Relaxed structures from a DFT study of these cases:
- RuO4 adsorbed on a full inhibitor layer of 1-hexyne (bound by BuCCH → C6H9* + ½ H2; 6.1 per nm²) on bare Cu(111)
- the reaction RuO4 → RuO3* + O* at a full inhibitor layer of 1-hexyne (bound by BuCCH → C6H9* + ½ H2; 6.1 per nm²) on bare Cu(111)
- the reaction RuO4 → RuO4* (between the inhibitors) at a full inhibitor layer of 1-hexyne (bound by BuCCH → C6H9* + ½ H2; 6.1 per nm²) on bare Cu(111)
- the reaction [C6H8]H* + RuO4 → [C6H8]ORuO2(OH)* at a full inhibitor layer of 1-hexyne (bound by BuCCH → C6H9* + ½ H2; 6.1 per nm²) on bare Cu(111)
- RuO4 adsorbed on a full inhibitor layer of 1-hexyne (bound by BuCCH → C6H9* + ½ H2; 6.1 per nm²), less one molecule per cell, on bare Cu(111)
- the reaction RuO4 → RuO3* + O* at a full inhibitor layer of 1-hexyne (bound by BuCCH → C6H9* + ½ H2; 6.1 per nm²), less one molecule per cell, on bare Cu(111)

They can include metastable forms and reference structures, such as a clean host or a free molecule. Learned potentials proposed many of the starting structures, and made any amorphous part.

A slab (C48Cu108H72O4Ru), relaxed in r2SCAN+rVV10 with the first 54 atoms held:
233
Lattice="13.0813 0 0 -6.5407 11.3288 0 0 0 27.5" pbc="T T F"
Cu 2.907 0 6
Cu 7.267 0 6
Cu 11.628 0 6
Cu 0.727 1.259 6
Cu 5.087 1.259 6
Cu 9.448 1.259 6
Cu -1.454 2.518 6
Cu 2.907 2.518 6
Cu 7.267 2.518 6
Cu 0.727 3.776 6
Cu 5.087 3.776 6
Cu 9.448 3.776 6
Cu -1.454 5.035 6
Cu 2.907 5.035 6
Cu 7.267 5.035 6
Cu -3.634 6.294 6
Cu 0.727 6.294 6
Cu 5.087 6.294 6
Cu -1.454 7.553 6
Cu 2.907 7.553 6
Cu 7.267 7.553 6
Cu -3.634 8.811 6
Cu 0.727 8.811 6
Cu 5.087 8.811 6
Cu -5.814 10.07 6
Cu -1.453 10.07 6
Cu 2.907 10.07 6
Cu 1.454 0 8.055
Cu 5.814 0 8.055
Cu 10.174 0 8.055
Cu -0.727 1.259 8.055
Cu 3.634 1.259 8.055
Cu 7.994 1.259 8.055
Cu 1.454 2.518 8.055
Cu 5.814 2.518 8.055
Cu 10.174 2.518 8.055
Cu -0.727 3.776 8.055
Cu 3.634 3.776 8.055
Cu 7.994 3.776 8.055
Cu -2.907 5.035 8.055
Cu 1.454 5.035 8.055
Cu 5.814 5.035 8.055
Cu -0.727 6.294 8.055
Cu 3.634 6.294 8.055
Cu 7.994 6.294 8.055
Cu -2.907 7.553 8.055
Cu 1.454 7.553 8.055
Cu 5.814 7.553 8.055
Cu -5.087 8.811 8.055
Cu -0.727 8.811 8.055
Cu 3.634 8.811 8.055
Cu -2.907 10.07 8.055
Cu 1.454 10.07 8.055
Cu 5.814 10.07 8.055
Cu 2.166 1.246 10.093
Cu 10.892 1.244 10.08
Cu 6.532 1.253 10.069
Cu 0.045 2.516 10.123
Cu 4.358 2.502 10.107
Cu 8.703 2.512 10.108
Cu 2.178 3.772 10.137
Cu 6.541 3.781 10.118
Cu 10.88 3.777 10.086
Cu -0.01 5.012 10.119
Cu 4.333 5.031 10.094
Cu 8.71 5.012 10.097
Cu -2.192 6.284 10.138
Cu 2.172 6.284 10.122
Cu 6.521 6.298 10.11
Cu -0.014 7.536 10.13
Cu 4.337 7.542 10.13
Cu 8.697 7.542 10.121
Cu -2.189 8.802 10.063
Cu 2.174 8.807 10.07
Cu 6.545 8.785 10.095
Cu -4.356 10.055 10.123
Cu -0.002 10.05 10.112
Cu 4.369 10.06 10.109
Cu -6.531 11.324 10.123
Cu -2.181 11.311 10.102
Cu 2.169 11.326 10.114
Cu -1.426 2.523 11.99
Cu 9.425 1.244 12.145
Cu 2.934 2.494 12.13
Cu 7.233 2.537 12.139
Cu 5.078 3.749 12.116
Cu 5.04 6.319 12.143
Cu 9.436 6.263 12.149
Cu -3.615 8.781 12.148
Cu 5.097 8.793 12.143
Cu -5.768 10.048 12.128
Cu -1.443 10.054 12.132
Cu 2.936 10.124 12.125
Cu -3.624 11.305 12.15
Cu 0.711 11.312 12.141
Cu 5.074 11.301 12.141
Cu 5.089 1.214 12.152
Cu 9.396 3.761 12.18
Cu 2.919 5.013 12.246
Cu 7.244 5.025 12.166
Cu -1.523 5.053 12.181
Cu 0.656 6.335 12.152
Cu -1.486 7.538 12.186
Cu 2.87 7.58 12.171
Cu 0.73 8.808 12.16
Cu 0.766 1.239 12.27
Cu 0.766 3.777 12.315
Cu 7.247 7.534 12.313
C 6.619 1.131 13.55
C 2.519 1.146 13.614
O 12.236 1.121 13.582
O -0.933 3.791 13.578
C 4.707 4.879 13.586
C 1.522 5.206 13.603
C 8.079 6.053 13.61
C -2.202 8.77 13.577
C 2.176 8.857 13.556
C 6.412 8.934 13.591
O 9.789 2.449 13.655
C 6.633 2.025 14.418
C 4.66 5.777 14.443
C 2.615 9.719 14.351
C 0.987 5.917 14.471
C 6.839 9.628 14.529
C 2.397 1.878 14.608
C -1.901 9.475 14.556
Ru 11.386 2.434 14.668
C 8.397 6.216 14.794
H 9.144 0.253 15.28
H 7.153 3.828 15.331
C 3.047 10.586 15.429
H 4.134 10.734 15.35
H -0.665 6.636 15.525
H 5.164 7.521 15.477
H 0.302 0.073 15.597
C 6.598 2.909 15.562
H 2.486 3.692 15.622
C 0.431 6.621 15.607
C 4.507 6.649 15.586
H 3.477 7.037 15.587
H 0.749 7.673 15.561
H -1.956 11.265 15.609
H 5.559 3.223 15.721
C -1.539 10.253 15.718
C -5.83 10.385 15.688
H -0.447 10.385 15.717
H -4.738 10.499 15.669
C 2.164 2.658 15.803
H 1.079 2.708 15.984
H -2.455 5.325 16.235
C 8.772 6.436 16.168
H -3.794 7.404 16.244
O 11.424 2.378 16.362
H 9.214 4.352 16.555
H 8.233 2.103 16.708
C 7.153 2.243 16.829
C 9.662 5.331 16.756
H 7.863 6.527 16.781
C 2.678 10.031 16.81
H 6.715 1.244 16.934
H 3.945 2.179 16.93
H 5.843 5.56 16.874
H 1.953 5.894 16.948
C 4.808 5.915 16.9
C 0.862 5.995 16.942
H 3.097 9.023 16.911
H 1.589 9.915 16.864
C 2.858 2.089 17.048
H 0.458 4.978 17.004
H 4.183 5.016 16.962
C -1.992 9.627 17.043
H 5.711 9.61 16.975
C 6.798 9.748 17.006
H 2.645 1.018 17.119
H -1.647 8.589 17.085
H 7.234 8.747 17.093
H -3.087 9.591 17.071
H 9.281 0.581 17.85
H 4.244 11.037 17.89
H 7.34 4.042 17.99
H 5.181 7.698 18.039
H 0.787 7.839 18.044
C 3.159 10.906 17.958
H 0.185 0.251 18.128
C 6.86 3.061 18.078
H 5.783 3.26 18.129
C 0.419 6.811 18.147
C 4.588 6.782 18.13
H 4.742 0.107 18.19
H 2.617 3.857 18.249
H -0.674 6.876 18.152
H 3.541 7.103 18.163
H -0.374 10.418 18.208
C -5.91 10.582 18.223
H -4.824 10.731 18.235
C 2.405 2.784 18.324
C 9.864 5.512 18.254
C -1.469 10.392 18.25
H 1.314 2.7 18.404
H -1.36 4.404 18.377
H -2.785 6.502 18.445
H 10.303 3.439 18.694
H 8.885 5.517 18.75
C -2.34 4.425 18.857
C 2.78 10.323 19.313
H 8.394 2.211 19.359
C 7.314 2.376 19.359
H 6.009 5.789 19.432
C 4.952 6.066 19.424
H 3.207 9.324 19.445
H 1.695 10.228 19.41
H 6.833 1.4 19.47
H 4.151 2.299 19.523
H 4.373 5.145 19.542
C 0.897 6.222 19.468
H 1.988 6.185 19.511
C 6.736 9.93 19.528
C 3.061 2.213 19.573
H 0.528 5.203 19.6
H 7.188 8.94 19.64
H -3.01 9.754 19.638
C -1.919 9.782 19.57
H 5.651 9.802 19.56
H 2.821 1.153 19.691
H -1.557 8.755 19.668
H -2.198 4.572 19.93
H 3.132 10.95 20.134
H 7.068 2.973 20.24
H 4.764 6.694 20.297
H 0.552 6.816 20.318
H -1.547 10.351 20.424
H -6.056 10.529 20.393
H 2.728 2.732 20.473

A slab (C48Cu108H72O4Ru), relaxed in r2SCAN+rVV10 with the first 54 atoms held:
233
Lattice="13.0813 0 0 -6.5407 11.3288 0 0 0 27.5" pbc="T T F"
Cu 2.907 0 6
Cu 7.267 0 6
Cu 11.628 0 6
Cu 0.727 1.259 6
Cu 5.087 1.259 6
Cu 9.448 1.259 6
Cu -1.454 2.518 6
Cu 2.907 2.518 6
Cu 7.267 2.518 6
Cu 0.727 3.776 6
Cu 5.087 3.776 6
Cu 9.448 3.776 6
Cu -1.454 5.035 6
Cu 2.907 5.035 6
Cu 7.267 5.035 6
Cu -3.634 6.294 6
Cu 0.727 6.294 6
Cu 5.087 6.294 6
Cu -1.454 7.553 6
Cu 2.907 7.553 6
Cu 7.267 7.553 6
Cu -3.634 8.811 6
Cu 0.727 8.811 6
Cu 5.087 8.811 6
Cu -5.814 10.07 6
Cu -1.453 10.07 6
Cu 2.907 10.07 6
Cu 1.454 0 8.055
Cu 5.814 0 8.055
Cu 10.174 0 8.055
Cu -0.727 1.259 8.055
Cu 3.634 1.259 8.055
Cu 7.994 1.259 8.055
Cu 1.454 2.518 8.055
Cu 5.814 2.518 8.055
Cu 10.174 2.518 8.055
Cu -0.727 3.776 8.055
Cu 3.634 3.776 8.055
Cu 7.994 3.776 8.055
Cu -2.907 5.035 8.055
Cu 1.454 5.035 8.055
Cu 5.814 5.035 8.055
Cu -0.727 6.294 8.055
Cu 3.634 6.294 8.055
Cu 7.994 6.294 8.055
Cu -2.907 7.553 8.055
Cu 1.454 7.553 8.055
Cu 5.814 7.553 8.055
Cu -5.087 8.811 8.055
Cu -0.727 8.811 8.055
Cu 3.634 8.811 8.055
Cu -2.907 10.07 8.055
Cu 1.454 10.07 8.055
Cu 5.814 10.07 8.055
Cu 8.727 0.012 10.125
Cu 2.183 1.244 10.081
Cu 6.515 1.25 10.101
Cu 10.89 1.26 10.11
Cu 0.015 2.52 10.102
Cu 4.377 2.496 10.111
Cu 8.704 2.502 10.109
Cu 2.187 3.761 10.109
Cu 6.537 3.778 10.123
Cu 10.903 3.766 10.13
Cu -0.03 5.024 10.112
Cu 4.326 5.023 10.097
Cu 8.719 5.009 10.098
Cu -2.202 6.285 10.136
Cu 2.168 6.277 10.128
Cu 6.514 6.296 10.1
Cu -0.016 7.535 10.131
Cu 4.329 7.538 10.12
Cu 8.694 7.542 10.12
Cu -2.189 8.805 10.064
Cu 2.169 8.804 10.066
Cu 6.542 8.784 10.098
Cu -4.356 10.063 10.134
Cu 0.009 10.055 10.118
Cu 4.355 10.058 10.1
Cu -2.157 11.31 10.096
Cu 6.542 11.302 10.082
Cu 0.812 1.227 12.11
Cu 2.909 2.512 12.109
Cu 7.221 2.549 12.146
Cu 9.401 3.748 12.135
Cu 5.067 3.772 12.129
Cu 7.237 5.035 12.149
Cu 5.023 6.312 12.129
Cu -3.62 8.778 12.15
Cu 5.079 8.785 12.129
Cu -1.414 10.03 12.128
Cu -5.755 10.072 12.147
Cu 2.928 10.126 12.115
Cu -3.595 11.282 12.143
Cu 0.727 11.313 12.136
Cu 5.051 11.275 12.115
Cu 9.457 1.29 12.233
Cu -1.359 2.548 12.165
Cu 0.756 3.763 12.161
Cu -1.5 5.036 12.219
Cu 0.657 6.327 12.16
Cu 9.411 6.28 12.161
Cu -1.48 7.543 12.171
Cu 2.865 7.579 12.17
Cu 0.742 8.796 12.167
Cu 5.076 1.206 12.298
Cu 2.882 5.022 12.274
Cu 7.218 7.55 12.294
O -0.645 1.12 13.272
C 6.779 1.114 13.583
C 3.455 1.195 13.576
C 4.6 4.91 13.585
C 1.309 5 13.577
C 7.995 6.091 13.599
C -2.234 8.775 13.57
C 2.186 8.859 13.568
C 6.378 8.944 13.579
O 9.549 2.657 13.784
O -2.12 5.26 14.066
C 2.651 9.746 14.322
C 6.772 2.054 14.401
Ru -1.978 3.519 14.427
C 6.859 9.713 14.432
C 2.99 1.876 14.507
C 0.901 5.787 14.452
C 4.578 5.789 14.463
C -1.833 9.418 14.554
C 8.288 6.315 14.778
H 9.229 0.318 15.175
H 4.207 10.786 15.237
H 7.257 3.863 15.324
H 0.258 0.204 15.411
C 3.121 10.652 15.354
C 6.68 2.953 15.531
H 2.711 3.66 15.528
H -0.631 6.681 15.517
H 5.185 7.519 15.455
H 0.878 7.584 15.5
C -5.818 10.543 15.546
H -4.732 10.707 15.5
O -1.047 2.812 15.644
H 5.634 3.271 15.63
C 0.46 6.57 15.585
C 4.498 6.674 15.603
H 3.488 7.106 15.641
H -1.655 11.202 15.593
H 1.388 2.523 15.671
C 2.486 2.592 15.657
C -1.388 10.143 15.72
H -0.288 10.118 15.747
C 8.618 6.655 16.141
H -3.973 7.639 16.137
H -2.575 5.659 16.412
H 8.243 2.104 16.731
H 9.13 4.629 16.69
H 7.685 6.779 16.711
C 7.166 2.28 16.822
C 2.782 10.162 16.768
H 6.694 1.294 16.913
H 5.846 5.57 16.867
C 9.513 5.64 16.866
H 1.947 5.794 16.937
C 0.86 5.936 16.924
C 4.821 5.949 16.915
H 3.171 9.146 16.899
H 5.785 9.727 16.88
C 6.864 9.92 16.89
H 1.693 10.09 16.866
H 2.919 0.994 17.034
C 3.076 2.075 16.975
H 4.163 2.223 16.967
H 0.416 4.937 16.991
H 4.177 5.066 17.008
H 7.346 8.942 16.988
C -1.96 9.601 17.035
H -3.053 9.686 17.014
H -1.735 8.532 17.109
H 9.508 0.755 17.717
H 4.422 11.127 17.769
C 3.334 11.064 17.863
H 0.199 0.43 18.001
H 7.402 4.057 18.012
H 5.272 7.736 18.021
H 0.847 7.797 18.005
C 6.872 3.101 18.07
H 5.805 3.352 18.095
H 2.638 3.831 18.134
C 0.445 6.782 18.12
C 4.651 6.841 18.136
H -0.646 6.883 18.126
C -5.858 10.779 18.091
H -4.78 10.969 18.085
H 4.887 0.068 18.173
H 1.382 2.617 18.177
C 2.469 2.75 18.196
H 3.614 7.196 18.179
H -0.315 10.268 18.243
C -1.41 10.331 18.251
C 9.612 5.904 18.36
H -3.029 6.895 18.529
H -1.658 4.739 18.595
H 8.607 5.945 18.799
H 9.951 3.856 18.969
C -2.644 4.831 19.058
C 2.954 10.567 19.251
H 6.693 1.439 19.448
H 8.315 2.118 19.362
C 7.253 2.373 19.351
H 6.056 5.816 19.43
C 5.009 6.13 19.433
C 0.91 6.189 19.443
H 3.308 9.544 19.411
C 6.839 10.115 19.407
H 1.868 10.562 19.381
C 3.041 2.217 19.503
H 4.125 2.355 19.545
H 2 6.12 19.481
H 7.333 9.144 19.51
H 5.762 9.943 19.462
H 2.844 1.147 19.611
H 0.513 5.18 19.581
H 4.4 5.231 19.571
H -3.041 9.814 19.586
C -1.948 9.773 19.561
H -1.654 8.728 19.69
H 3.379 11.194 20.037
H -2.504 5.045 20.119
H 7.046 2.981 20.235
H 0.586 6.795 20.292
H 4.855 6.774 20.301
H -5.959 10.727 20.266
H 2.607 2.724 20.368
H -1.575 10.334 20.421

A slab (C48Cu108H72O4Ru), relaxed in r2SCAN+rVV10 with the first 54 atoms held:
233
Lattice="13.0813 0 0 -6.5407 11.3288 0 0 0 27.5" pbc="T T F"
Cu 2.907 0 6
Cu 7.267 0 6
Cu 11.628 0 6
Cu 0.727 1.259 6
Cu 5.087 1.259 6
Cu 9.448 1.259 6
Cu -1.454 2.518 6
Cu 2.907 2.518 6
Cu 7.267 2.518 6
Cu 0.727 3.776 6
Cu 5.087 3.776 6
Cu 9.448 3.776 6
Cu -1.454 5.035 6
Cu 2.907 5.035 6
Cu 7.267 5.035 6
Cu -3.634 6.294 6
Cu 0.727 6.294 6
Cu 5.087 6.294 6
Cu -1.454 7.553 6
Cu 2.907 7.553 6
Cu 7.267 7.553 6
Cu -3.634 8.811 6
Cu 0.727 8.811 6
Cu 5.087 8.811 6
Cu -5.814 10.07 6
Cu -1.453 10.07 6
Cu 2.907 10.07 6
Cu 1.454 0 8.055
Cu 5.814 0 8.055
Cu 10.174 0 8.055
Cu -0.727 1.259 8.055
Cu 3.634 1.259 8.055
Cu 7.994 1.259 8.055
Cu 1.454 2.518 8.055
Cu 5.814 2.518 8.055
Cu 10.174 2.518 8.055
Cu -0.727 3.776 8.055
Cu 3.634 3.776 8.055
Cu 7.994 3.776 8.055
Cu -2.907 5.035 8.055
Cu 1.454 5.035 8.055
Cu 5.814 5.035 8.055
Cu -0.727 6.294 8.055
Cu 3.634 6.294 8.055
Cu 7.994 6.294 8.055
Cu -2.907 7.553 8.055
Cu 1.454 7.553 8.055
Cu 5.814 7.553 8.055
Cu -5.087 8.811 8.055
Cu -0.727 8.811 8.055
Cu 3.634 8.811 8.055
Cu -2.907 10.07 8.055
Cu 1.454 10.07 8.055
Cu 5.814 10.07 8.055
Cu 8.708 0.002 10.112
Cu 2.164 1.243 10.095
Cu 10.893 1.241 10.082
Cu 6.531 1.253 10.069
Cu 0.047 2.514 10.13
Cu 4.355 2.501 10.111
Cu 8.701 2.513 10.108
Cu 2.179 3.768 10.14
Cu 6.537 3.781 10.12
Cu 10.879 3.773 10.083
Cu -0.005 5.01 10.114
Cu 4.335 5.03 10.092
Cu 8.705 5.018 10.11
Cu -2.189 6.281 10.129
Cu 2.177 6.283 10.118
Cu 6.518 6.3 10.107
Cu -0.006 7.534 10.126
Cu 4.335 7.547 10.128
Cu 8.701 7.54 10.128
Cu -2.186 8.8 10.06
Cu 2.175 8.809 10.071
Cu 6.547 8.781 10.101
Cu -4.356 10.051 10.125
Cu 0.001 10.051 10.111
Cu 4.365 10.066 10.102
Cu -6.53 11.32 10.129
Cu -2.182 11.312 10.101
Cu -1.427 2.516 11.992
Cu 9.423 1.25 12.148
Cu 2.924 2.486 12.139
Cu 7.228 2.539 12.14
Cu 5.062 3.746 12.125
Cu -3.603 6.266 12.149
Cu 0.676 6.32 12.15
Cu 5.02 6.329 12.136
Cu 5.073 8.804 12.124
Cu -5.76 10.032 12.137
Cu -1.439 10.062 12.124
Cu 2.924 10.132 12.119
Cu -3.628 11.302 12.149
Cu 0.708 11.32 12.143
Cu 5.075 11.302 12.15
Cu 5.085 1.217 12.151
Cu 9.393 3.763 12.172
Cu -1.5 5.043 12.159
Cu 2.915 5.012 12.241
Cu 7.211 5.026 12.171
Cu -1.458 7.535 12.169
Cu 2.858 7.583 12.174
Cu -3.595 8.784 12.153
Cu 0.728 8.807 12.161
Cu 0.761 1.229 12.289
Cu 0.773 3.778 12.333
Cu 7.249 7.511 12.311
C 2.493 1.125 13.624
C 6.615 1.139 13.554
O 12.235 1.115 13.6
O -0.922 3.795 13.571
C 4.72 4.891 13.591
C 1.529 5.205 13.622
C 8.037 6.105 13.601
C -2.159 8.77 13.567
C 2.16 8.869 13.558
C 6.283 9.003 13.575
O 9.801 2.465 13.651
C 2.628 9.73 14.338
C 6.588 2.007 14.445
C 4.698 5.801 14.437
C 8.969 6.026 14.426
C 7.083 9.337 14.465
C 2.43 1.849 14.629
C 1.119 5.866 14.588
C -1.794 9.42 14.562
Ru 11.397 2.445 14.673
H -2.247 5.382 15.08
H 9.226 0.28 15.23
H 5.147 7.624 15.35
H 4.196 10.721 15.278
H 7.076 3.795 15.409
H -4.359 10.196 15.439
C 3.107 10.605 15.389
C -3.116 5.931 15.472
C 6.516 2.871 15.603
C 4.588 6.704 15.562
H 5.471 3.183 15.737
H 2.778 3.62 15.664
H -2.754 6.945 15.697
H 3.534 7.003 15.66
H 1.076 7.613 15.712
C -5.217 9.552 15.662
C -1.403 10.161 15.738
H -0.335 10.409 15.655
H -1.929 11.128 15.728
C 2.294 2.648 15.827
C 0.698 6.581 15.773
H -0.396 6.663 15.778
H 1.228 2.863 15.989
H -4.809 8.578 15.976
O 11.414 2.441 16.368
H 9.226 4.203 16.516
H -6.251 11.213 16.58
C 9.471 5.245 16.749
H 6.154 5.821 16.743
H 8.111 2.023 16.774
H 6.044 9.667 16.815
C 2.764 10.095 16.794
C 7.024 10.156 16.799
H 6.577 1.186 16.949
H 3.955 1.838 16.947
C 7.031 2.18 16.873
C 5.094 6.069 16.864
H 3.159 9.08 16.909
H 1.674 10.014 16.888
H 4.575 5.117 17.029
H 2.253 5.739 17.012
H 2.452 0.953 17.147
C 2.872 1.961 17.072
H 8.549 5.728 17.096
C 1.174 5.917 17.073
H -1.111 8.487 17.064
H -2.734 9.147 17.103
C -1.676 9.423 17.055
H 0.707 4.932 17.161
H -1.603 4.94 17.419
H 9.464 0.674 17.774
C -2.552 5.287 17.842
H 4.399 11.086 17.772
H 5.393 7.933 17.893
C 3.316 10.989 17.894
C 6.726 2.976 18.134
H 7.222 3.95 18.078
C 4.902 6.97 18.075
H -4.387 10.436 18.127
H 5.651 3.188 18.17
H -2.405 6.328 18.156
H 3.835 7.192 18.194
H 1.33 7.739 18.209
C -5.389 9.993 18.157
H -0.239 10.5 18.232
H -1.835 11.222 18.215
H 2.994 3.744 18.268
C 0.861 6.751 18.307
C -1.309 10.262 18.271
C 2.577 2.733 18.35
H 1.492 2.861 18.442
H -0.217 6.928 18.351
H 7.846 8.923 18.352
H 10.113 3.372 18.729
C 10.175 4.418 19.038
H 0.169 0.348 19.104
H 6.522 6.167 19.272
C 2.987 10.459 19.282
C 6.888 10.614 19.289
H 8.221 2.046 19.401
C 7.149 2.25 19.403
C 5.447 6.351 19.354
H 3.392 9.452 19.426
H 5.912 10.131 19.385
H 1.905 10.399 19.435
H 6.631 1.292 19.496
H 4.211 1.95 19.547
H 9.212 4.704 19.471
C 3.124 2.05 19.595
H 4.967 5.391 19.562
H 2.392 5.902 19.593
C 1.314 6.084 19.598
C -1.636 9.575 19.589
H 2.706 1.046 19.707
H 0.82 5.119 19.73
H -1.082 8.639 19.693
H -2.701 9.338 19.651
H -2.152 4.491 19.825
H 3.397 11.099 20.065
H 5.284 7.001 20.216
H -5.679 10.519 20.247
H 6.924 2.84 20.295
H -1.385 10.208 20.442
H 2.882 2.614 20.498
H 1.086 6.701 20.469

A slab (C48Cu108H72O4Ru, net moment 1.8 μB), relaxed in r2SCAN+rVV10 with the first 54 atoms held:
233
Lattice="13.0813 0 0 -6.5407 11.3288 0 0 0 27.5" pbc="T T F"
Cu 2.907 0 6
Cu 7.267 0 6
Cu 11.628 0 6
Cu 0.727 1.259 6
Cu 5.087 1.259 6
Cu 9.448 1.259 6
Cu -1.454 2.518 6
Cu 2.907 2.518 6
Cu 7.267 2.518 6
Cu 0.727 3.776 6
Cu 5.087 3.776 6
Cu 9.448 3.776 6
Cu -1.454 5.035 6
Cu 2.907 5.035 6
Cu 7.267 5.035 6
Cu -3.634 6.294 6
Cu 0.727 6.294 6
Cu 5.087 6.294 6
Cu -1.454 7.553 6
Cu 2.907 7.553 6
Cu 7.267 7.553 6
Cu -3.634 8.811 6
Cu 0.727 8.811 6
Cu 5.087 8.811 6
Cu -5.814 10.07 6
Cu -1.453 10.07 6
Cu 2.907 10.07 6
Cu 1.454 0 8.055
Cu 5.814 0 8.055
Cu 10.174 0 8.055
Cu -0.727 1.259 8.055
Cu 3.634 1.259 8.055
Cu 7.994 1.259 8.055
Cu 1.454 2.518 8.055
Cu 5.814 2.518 8.055
Cu 10.174 2.518 8.055
Cu -0.727 3.776 8.055
Cu 3.634 3.776 8.055
Cu 7.994 3.776 8.055
Cu -2.907 5.035 8.055
Cu 1.454 5.035 8.055
Cu 5.814 5.035 8.055
Cu -0.727 6.294 8.055
Cu 3.634 6.294 8.055
Cu 7.994 6.294 8.055
Cu -2.907 7.553 8.055
Cu 1.454 7.553 8.055
Cu 5.814 7.553 8.055
Cu -5.087 8.811 8.055
Cu -0.727 8.811 8.055
Cu 3.634 8.811 8.055
Cu -2.907 10.07 8.055
Cu 1.454 10.07 8.055
Cu 5.814 10.07 8.055
Cu 8.724 0.01 10.123
Cu 2.177 1.244 10.085
Cu 6.512 1.249 10.101
Cu 10.892 1.26 10.109
Cu 0.016 2.519 10.103
Cu 4.374 2.495 10.112
Cu 8.703 2.502 10.108
Cu 2.187 3.761 10.106
Cu 6.536 3.776 10.121
Cu 10.902 3.769 10.132
Cu -0.032 5.025 10.114
Cu 4.327 5.023 10.097
Cu 8.718 5.009 10.097
Cu -2.203 6.285 10.137
Cu 2.168 6.278 10.126
Cu 6.514 6.295 10.101
Cu -0.016 7.535 10.13
Cu 4.33 7.538 10.12
Cu 8.693 7.541 10.121
Cu -2.19 8.804 10.063
Cu 2.169 8.804 10.066
Cu 6.542 8.783 10.098
Cu -4.357 10.062 10.133
Cu 0.008 10.055 10.117
Cu 4.357 10.06 10.103
Cu -2.159 11.31 10.098
Cu 6.542 11.302 10.085
Cu 0.798 1.23 12.127
Cu 2.903 2.513 12.109
Cu 7.22 2.54 12.142
Cu 9.401 3.743 12.137
Cu 5.069 3.768 12.125
Cu 7.24 5.028 12.147
Cu 5.028 6.313 12.131
Cu -3.622 8.777 12.149
Cu 5.08 8.786 12.13
Cu -1.418 10.031 12.128
Cu -5.757 10.07 12.145
Cu 2.931 10.122 12.117
Cu -3.604 11.283 12.143
Cu 0.723 11.311 12.136
Cu 5.056 11.278 12.124
Cu 9.457 1.275 12.211
Cu -1.366 2.563 12.155
Cu 0.757 3.768 12.158
Cu -1.498 5.046 12.222
Cu 0.661 6.331 12.159
Cu 9.414 6.277 12.161
Cu -1.481 7.544 12.172
Cu 2.867 7.578 12.169
Cu 0.742 8.796 12.165
Cu 5.067 1.205 12.304
Cu 2.89 5.022 12.268
Cu 7.22 7.548 12.297
O 12.406 1.149 13.286
C 6.769 1.111 13.584
C 3.438 1.195 13.578
C 4.612 4.905 13.582
C 1.329 5.007 13.568
C 8.002 6.074 13.597
C -2.235 8.774 13.569
C 2.191 8.854 13.565
C 6.383 8.941 13.58
O 9.563 2.612 13.808
O -2.032 5.266 14.107
C 2.64 9.744 14.325
C 6.747 2.049 14.402
Ru 11.057 3.502 14.439
C 0.921 5.795 14.442
C 6.844 9.718 14.436
C 2.965 1.878 14.504
C 4.58 5.789 14.454
C -1.842 9.421 14.554
C 8.282 6.314 14.776
H 9.173 0.308 15.193
H 7.203 3.871 15.318
H 4.17 10.809 15.255
H 0.224 0.216 15.403
C 3.087 10.65 15.366
C 6.647 2.948 15.531
H 2.682 3.662 15.522
H -0.62 6.685 15.489
H 5.161 7.524 15.456
H 0.892 7.589 15.496
C -5.85 10.557 15.549
H -4.765 10.725 15.515
H 5.595 3.246 15.638
C 0.471 6.576 15.573
C 4.481 6.672 15.595
H 3.466 7.093 15.624
H -1.664 11.209 15.587
H 1.356 2.53 15.658
C 2.456 2.595 15.65
O -1.003 2.943 15.7
C -1.405 10.149 15.722
H -0.306 10.115 15.761
C 8.595 6.666 16.139
H -4.007 7.655 16.135
H -2.592 5.685 16.426
H 8.236 2.139 16.724
H 9.118 4.646 16.701
H 7.655 6.783 16.699
C 7.156 2.289 16.821
C 2.753 10.141 16.774
H 6.707 1.294 16.917
H 5.824 5.57 16.867
C 9.493 5.662 16.874
H 1.934 5.792 16.946
C 0.848 5.936 16.915
C 4.797 5.946 16.908
H 3.168 9.135 16.9
H 5.742 9.743 16.873
C 6.819 9.94 16.893
H 1.665 10.038 16.865
H 2.885 0.998 17.031
C 3.041 2.079 16.972
H 4.127 2.228 16.969
H 0.397 4.94 16.971
H 4.156 5.06 16.995
H 7.304 8.965 17.003
C -1.994 9.616 17.033
H -3.086 9.715 17.003
H -1.783 8.545 17.112
H 9.423 0.732 17.733
H 4.361 11.14 17.794
C 3.273 11.05 17.878
H 0.132 0.459 17.986
H 7.365 4.072 18.007
H 5.236 7.731 18.022
H 0.816 7.8 17.993
C 6.849 3.108 18.067
H 5.779 3.342 18.092
H 2.592 3.837 18.124
C 0.416 6.783 18.104
C 4.615 6.835 18.129
H -0.675 6.881 18.096
C -5.919 10.812 18.09
H -4.842 11.01 18.09
H 4.868 0.084 18.167
H 1.34 2.618 18.166
C 2.427 2.756 18.189
H 3.577 7.187 18.165
C -1.444 10.344 18.251
H -0.35 10.265 18.251
C 9.579 5.931 18.368
H -3.067 6.924 18.538
H -1.692 4.769 18.618
H 8.569 5.97 18.798
H 9.918 3.887 18.989
C -2.679 4.863 19.076
C 2.893 10.538 19.26
H 6.696 1.446 19.45
H 8.308 2.15 19.362
C 7.242 2.389 19.35
H 6.01 5.807 19.433
C 4.963 6.12 19.428
C 0.866 6.195 19.435
H 3.266 9.522 19.42
C 6.773 10.157 19.409
H 1.806 10.51 19.381
C 2.998 2.229 19.499
H 4.082 2.375 19.544
H 1.957 6.138 19.49
H 7.279 9.194 19.528
H 5.698 9.971 19.455
H 2.809 1.158 19.609
H 0.479 5.182 19.566
H 4.352 5.222 19.558
C -1.999 9.797 19.559
H -3.091 9.852 19.575
H -1.72 8.749 19.693
H -2.546 5.083 20.137
H 3.297 11.172 20.052
H 7.026 2.996 20.232
H 0.522 6.797 20.278
H 4.802 6.763 20.296
H -6.042 10.782 20.264
H 2.559 2.735 20.36
H -1.626 10.356 20.419
